Relaxed structures: Fm-3m LiBr(100) on R-3m La2GeI2(0001)

6 cells of LiBr(100) on 5 of La2GeI2(0001), with [01-1] along [10-10]; the film is strained by +0.8% and −3.0% in the plane and +0.9% along its normal. The learned potential PET-MAD placed the film on the substrate, for up to three pairs of terminations. DFT then relaxed up to 6 Å on each side of the interface, with the rest of the substrate held and the rest of the film rigid, and the same atoms of each slab alone.

The interface (42 Br, 15 Ge, 30 I, 30 La and 42 Li atoms), relaxed in r2SCAN+rVV10:
159
Lattice="0 7.7546 0 -11.1928 -3.8773 0 0 0 64" pbc="T T F"
I -8.955 0.007 7.515
I -4.478 0.007 7.515
I -0.001 0.007 7.515
I -6.717 3.884 7.515
I -2.24 3.884 7.515
La -8.956 -2.583 9.59
La -6.717 1.294 9.59
La -2.24 1.294 9.59
La -4.479 5.171 9.59
La -0.002 5.171 9.59
Ge -6.717 -1.289 11.26
Ge -8.956 2.588 11.26
Ge -4.479 2.588 11.26
Ge -0.002 2.588 11.26
Ge -2.24 6.465 11.26
La -8.954 0 12.949
La -4.477 0 12.949
La 0 0 12.949
La -6.716 3.877 12.949
La -2.239 3.877 12.949
I -8.954 -2.585 15.011
I -6.716 1.292 15.011
I -2.239 1.292 15.011
I -4.477 5.17 15.011
I 0 5.17 15.011
I -6.716 -1.292 18.351
I -8.954 2.585 18.351
I -4.477 2.585 18.351
I 0 2.585 18.351
I -2.239 6.462 18.351
La -8.954 0 20.413
La -4.477 0 20.413
La 0 0 20.413
La -6.716 3.877 20.413
La -2.239 3.877 20.413
Ge -8.954 -2.585 22.089
Ge -6.716 1.292 22.089
Ge -2.239 1.292 22.089
Ge -4.477 5.17 22.089
Ge 0 5.17 22.089
La -6.716 -1.292 23.764
La -8.954 2.585 23.764
La -4.477 2.585 23.764
La 0 2.585 23.764
La -2.239 6.462 23.764
I -8.954 0 25.826
I -4.477 0 25.826
I 0 0 25.826
I -6.716 3.877 25.826
I -2.239 3.877 25.826
I -8.954 -2.585 29.166
I -6.716 1.292 29.166
I -2.239 1.292 29.166
I -4.477 5.17 29.166
I 0 5.17 29.166
La -6.716 -1.292 31.228
La -8.954 2.585 31.228
La -4.477 2.585 31.228
La 0 2.585 31.228
La -2.239 6.462 31.228
Ge -8.953 -0.001 32.907
Ge -4.477 -0.001 32.908
Ge -6.716 3.876 32.907
Ge -2.238 3.878 32.906
Ge 0 7.753 32.908
La -8.959 -2.585 34.579
La -11.188 1.288 34.578
La -6.708 1.29 34.579
La -2.236 1.295 34.578
La -4.481 5.166 34.578
I -6.739 -1.291 36.632
I -8.932 2.586 36.62
I -2.239 6.465 36.602
I -4.457 2.589 36.651
I -0.008 2.589 36.659
Br -9.549 -3.208 39.999
Br -9.55 0.655 40
Br -5.818 0.665 39.998
Br -2.088 0.674 39.996
Br -5.823 4.534 40.006
Br -2.087 4.531 39.998
Li -7.681 -1.272 40.177
Li -3.952 -1.272 40.192
Li -7.689 2.605 40.184
Li -3.956 2.605 40.167
Li -0.22 2.604 40.162
Li -0.225 6.484 40.197
Li -9.548 -3.207 42.707
Li -9.55 0.661 42.708
Li -5.818 0.669 42.706
Li -2.088 0.674 42.707
Li -5.819 4.541 42.71
Li -2.088 4.538 42.706
Br -7.681 -1.274 42.795
Br -3.951 -1.274 42.794
Br -7.687 2.602 42.795
Br -3.954 2.603 42.794
Br -0.222 2.603 42.794
Br -0.222 6.481 42.794
Br -9.548 -3.213 45.523
Li -7.683 -1.274 45.523
Li -3.952 -1.274 45.523
Br -9.548 0.664 45.523
Br -5.817 0.665 45.523
Br -2.087 0.665 45.523
Li -7.683 2.603 45.523
Li -3.952 2.603 45.523
Li -0.221 2.603 45.523
Br -5.817 4.542 45.523
Br -2.087 4.542 45.523
Li -0.221 6.481 45.523
Li -9.548 -3.213 48.27
Br -7.683 -1.274 48.27
Br -3.952 -1.274 48.27
Li -9.548 0.664 48.27
Li -5.817 0.665 48.27
Li -2.087 0.665 48.27
Br -7.683 2.603 48.27
Br -3.952 2.603 48.27
Br -0.221 2.603 48.27
Li -5.817 4.542 48.27
Li -2.087 4.542 48.27
Br -0.221 6.481 48.27
Br -9.548 -3.213 51.016
Li -7.683 -1.274 51.016
Li -3.952 -1.274 51.016
Br -9.548 0.664 51.016
Br -5.817 0.665 51.016
Br -2.087 0.665 51.016
Li -7.683 2.603 51.016
Li -3.952 2.603 51.016
Li -0.221 2.603 51.016
Br -5.817 4.542 51.016
Br -2.087 4.542 51.016
Li -0.221 6.481 51.016
Br -7.68 -1.278 53.717
Br -3.949 -1.278 53.717
Br -7.68 2.599 53.717
Br -3.949 2.599 53.717
Br -0.218 2.599 53.717
Br -0.218 6.477 53.717
Li -9.537 -3.207 53.803
Li -9.537 0.67 53.803
Li -5.806 0.67 53.803
Li -2.075 0.67 53.803
Li -5.806 4.547 53.803
Li -2.075 4.547 53.803
Li -7.681 -1.273 56.287
Li -3.95 -1.273 56.287
Li -7.681 2.604 56.287
Li -3.95 2.604 56.287
Li -0.219 2.604 56.287
Li -0.219 6.481 56.287
Br -9.547 -3.217 56.531
Br -9.547 0.66 56.531
Br -5.816 0.66 56.531
Br -2.085 0.66 56.531
Br -5.816 4.537 56.531
Br -2.085 4.537 56.531

The strained slab of Fm-3m LiBr(100) alone (42 Br and 42 Li atoms), relaxed in r2SCAN+rVV10:
84
Lattice="0 7.7546 0 -11.1928 -3.8773 0 0 0 30.24" pbc="T T F"
Br -9.546 -3.216 6.853
Br -9.549 0.661 6.853
Br -5.82 0.667 6.856
Br -2.086 0.663 6.86
Br -5.814 4.544 6.858
Br -2.084 4.542 6.86
Li -7.68 -1.268 7.106
Li -3.958 -1.263 7.109
Li -7.681 2.604 7.097
Li -3.952 2.617 7.109
Li -0.222 2.626 7.101
Li -0.218 6.493 7.108
Li -9.547 -3.205 9.576
Li -9.547 0.679 9.579
Li -5.817 0.678 9.581
Li -2.081 0.672 9.574
Li -5.811 4.543 9.573
Li -2.084 4.552 9.57
Br -7.681 -1.269 9.677
Br -3.95 -1.273 9.676
Br -7.684 2.608 9.674
Br -3.95 2.603 9.676
Br -0.224 2.601 9.676
Br -0.218 6.478 9.675
Br -9.549 -3.209 12.379
Li -7.683 -1.27 12.379
Li -3.952 -1.27 12.379
Br -9.549 0.669 12.379
Br -5.818 0.669 12.379
Br -2.087 0.669 12.379
Li -7.683 2.607 12.379
Li -3.952 2.607 12.379
Li -0.221 2.607 12.379
Br -5.818 4.546 12.379
Br -2.087 4.546 12.379
Li -0.221 6.485 12.379
Li -9.549 -3.209 15.126
Br -7.683 -1.27 15.126
Br -3.952 -1.27 15.126
Li -9.549 0.669 15.126
Li -5.818 0.669 15.126
Li -2.087 0.669 15.126
Br -7.683 2.607 15.126
Br -3.952 2.607 15.126
Br -0.221 2.607 15.126
Li -5.818 4.546 15.126
Li -2.087 4.546 15.126
Br -0.221 6.485 15.126
Br -9.549 -3.209 17.872
Li -7.683 -1.27 17.872
Li -3.952 -1.27 17.872
Br -9.549 0.669 17.872
Br -5.818 0.669 17.872
Br -2.087 0.669 17.872
Li -7.683 2.607 17.872
Li -3.952 2.607 17.872
Li -0.221 2.607 17.872
Br -5.818 4.546 17.872
Br -2.087 4.546 17.872
Li -0.221 6.485 17.872
Br -7.68 -1.274 20.573
Br -3.949 -1.274 20.573
Br -7.68 2.603 20.573
Br -3.949 2.603 20.573
Br -0.218 2.603 20.573
Br -0.218 6.481 20.573
Li -9.537 -3.203 20.659
Li -9.537 0.674 20.659
Li -5.806 0.674 20.659
Li -2.075 0.674 20.659
Li -5.806 4.551 20.659
Li -2.075 4.551 20.659
Li -7.682 -1.269 23.143
Li -3.951 -1.269 23.143
Li -7.682 2.608 23.143
Li -3.951 2.608 23.143
Li -0.22 2.608 23.143
Li -0.22 6.485 23.143
Br -9.547 -3.213 23.387
Br -9.547 0.664 23.387
Br -5.816 0.664 23.387
Br -2.086 0.664 23.387
Br -5.816 4.542 23.387
Br -2.086 4.542 23.387
